Relaxed structures: Fm-3m Al(100) on Pbca ZnSb(100)

8 cells of Al(100) on 1 of ZnSb(100), with [010] along [010]; the film is strained by +1.8% and −3.3% in the plane and +1.1% along its normal. The learned potential PET-MAD placed the film on the substrate, for up to three pairs of terminations. DFT then relaxed up to 6 Å on each side of the interface, with the rest of the substrate held and the rest of the film rigid, and the same atoms of each slab alone.

The interface (Al48Sb32Zn32), relaxed in r2SCAN+rVV10:
112
Lattice="7.6915 0 0 0 8.0971 0 0 0 50.4" pbc="T T F"
Sb 7.013 0.849 7.329
Sb 4.516 4.879 7.321
Zn 0.891 2.4 8.647
Zn 2.954 6.443 8.641
Zn 5.024 1.188 8.988
Zn 6.511 5.238 8.977
Sb 3.299 3.208 9.284
Sb 0.543 7.261 9.278
Sb 7.036 3.211 10.716
Sb 4.499 7.255 10.716
Zn 0.803 1.007 11.378
Zn 3.041 5.053 11.379
Zn 4.645 3.007 11.833
Zn 6.894 7.056 11.83
Sb 3.206 0.886 12.489
Sb 0.639 4.934 12.489
Sb 7.052 0.886 13.824
Sb 4.485 4.934 13.824
Zn 0.808 3.025 14.464
Zn 3.038 7.073 14.464
Zn 4.654 1.024 14.946
Zn 6.884 5.072 14.946
Sb 3.206 3.163 15.586
Sb 0.639 7.211 15.586
Sb 7.052 3.163 16.921
Sb 4.485 7.211 16.921
Zn 0.808 1.024 17.561
Zn 3.038 5.072 17.561
Zn 4.654 3.025 18.043
Zn 6.884 7.073 18.043
Sb 3.206 0.886 18.683
Sb 0.639 4.934 18.683
Sb 7.052 0.886 20.018
Sb 4.485 4.934 20.018
Zn 0.808 3.025 20.658
Zn 3.038 7.073 20.658
Zn 4.654 1.024 21.14
Zn 6.884 5.072 21.14
Sb 3.206 3.163 21.78
Sb 0.639 7.211 21.78
Sb 7.052 3.163 23.115
Sb 4.485 7.211 23.115
Zn 0.808 1.024 23.755
Zn 3.038 5.072 23.755
Zn 4.654 3.025 24.237
Zn 6.884 7.073 24.237
Sb 3.206 0.886 24.877
Sb 0.639 4.934 24.877
Sb 7.073 0.905 26.189
Sb 4.465 4.953 26.189
Zn 0.833 3.037 26.842
Zn 3.015 7.085 26.841
Zn 4.669 1.073 27.282
Zn 6.87 5.12 27.282
Sb 3.225 3.192 27.982
Sb 0.623 7.24 27.98
Sb 6.992 3.112 29.224
Sb 4.549 7.16 29.223
Zn 0.619 0.97 30.076
Zn 3.23 5.02 30.08
Sb 3.19 1.047 30.68
Zn 4.791 3.164 30.66
Sb 0.658 5.099 30.678
Zn 6.748 7.217 30.664
Al 7.686 0.336 32.812
Al 3.87 4.385 32.812
Al 3.862 0.268 33.133
Al 1.904 2.333 33.074
Al 5.796 2.351 33.059
Al 0.006 4.316 33.134
Al 1.963 6.383 33.072
Al 5.761 6.398 33.061
Al 1.897 0.323 35.018
Al 5.843 0.321 35.014
Al 3.864 2.338 35.008
Al 1.971 4.372 35.018
Al 5.716 4.369 35.014
Al 0.003 6.386 35.008
Al 0.007 2.341 35.065
Al 3.86 6.391 35.065
Al 3.856 0.314 37.032
Al 1.95 2.341 37.048
Al 5.766 2.341 37.049
Al 0.012 4.362 37.032
Al 1.918 6.389 37.048
Al 5.794 6.39 37.049
Al 0.008 0.319 37.064
Al 3.861 4.368 37.065
Al 1.934 0.315 39.123
Al 5.78 0.315 39.123
Al 0.011 2.339 39.123
Al 3.857 2.339 39.123
Al 1.934 4.364 39.123
Al 5.78 4.364 39.123
Al 0.011 6.388 39.123
Al 3.857 6.388 39.123
Al 0.013 0.315 41.15
Al 3.859 0.315 41.15
Al 1.936 2.339 41.15
Al 5.782 2.339 41.15
Al 0.013 4.364 41.15
Al 3.859 4.364 41.15
Al 1.936 6.388 41.15
Al 5.782 6.388 41.15
Al 1.936 0.315 43.197
Al 5.782 0.315 43.197
Al 0.013 2.34 43.197
Al 3.859 2.34 43.197
Al 1.936 4.364 43.197
Al 5.782 4.364 43.197
Al 0.013 6.388 43.197
Al 3.859 6.388 43.197

The strained slab of Fm-3m Al(100) alone (Al48), relaxed in r2SCAN+rVV10:
48
Lattice="7.6915 0 0 0 8.0971 0 0 0 24" pbc="T T F"
Al 0.014 0.33 6.859
Al 3.86 0.33 6.859
Al 1.937 2.354 6.859
Al 5.783 2.354 6.859
Al 0.014 4.379 6.859
Al 3.86 4.379 6.859
Al 1.937 6.403 6.859
Al 5.783 6.403 6.859
Al 1.937 0.33 8.924
Al 5.783 0.33 8.924
Al 0.014 2.354 8.924
Al 3.86 2.354 8.924
Al 1.937 4.379 8.924
Al 5.783 4.379 8.924
Al 0.014 6.403 8.924
Al 3.86 6.403 8.924
Al 0.014 0.33 10.951
Al 3.86 0.33 10.951
Al 1.937 2.354 10.951
Al 5.783 2.354 10.951
Al 0.014 4.378 10.951
Al 3.86 4.378 10.951
Al 1.937 6.403 10.951
Al 5.783 6.403 10.951
Al 1.937 0.329 13.014
Al 5.783 0.329 13.014
Al 0.014 2.354 13.014
Al 3.86 2.354 13.014
Al 1.937 4.378 13.014
Al 5.783 4.378 13.014
Al 0.014 6.402 13.014
Al 3.86 6.402 13.014
Al 0.015 0.329 15.041
Al 3.861 0.329 15.041
Al 1.938 2.354 15.041
Al 5.784 2.354 15.041
Al 0.015 4.378 15.041
Al 3.861 4.378 15.041
Al 1.938 6.402 15.041
Al 5.784 6.402 15.041
Al 1.939 0.329 17.088
Al 5.785 0.329 17.088
Al 0.016 2.354 17.088
Al 3.862 2.354 17.088
Al 1.939 4.378 17.088
Al 5.785 4.378 17.088
Al 0.016 6.402 17.088
Al 3.862 6.402 17.088
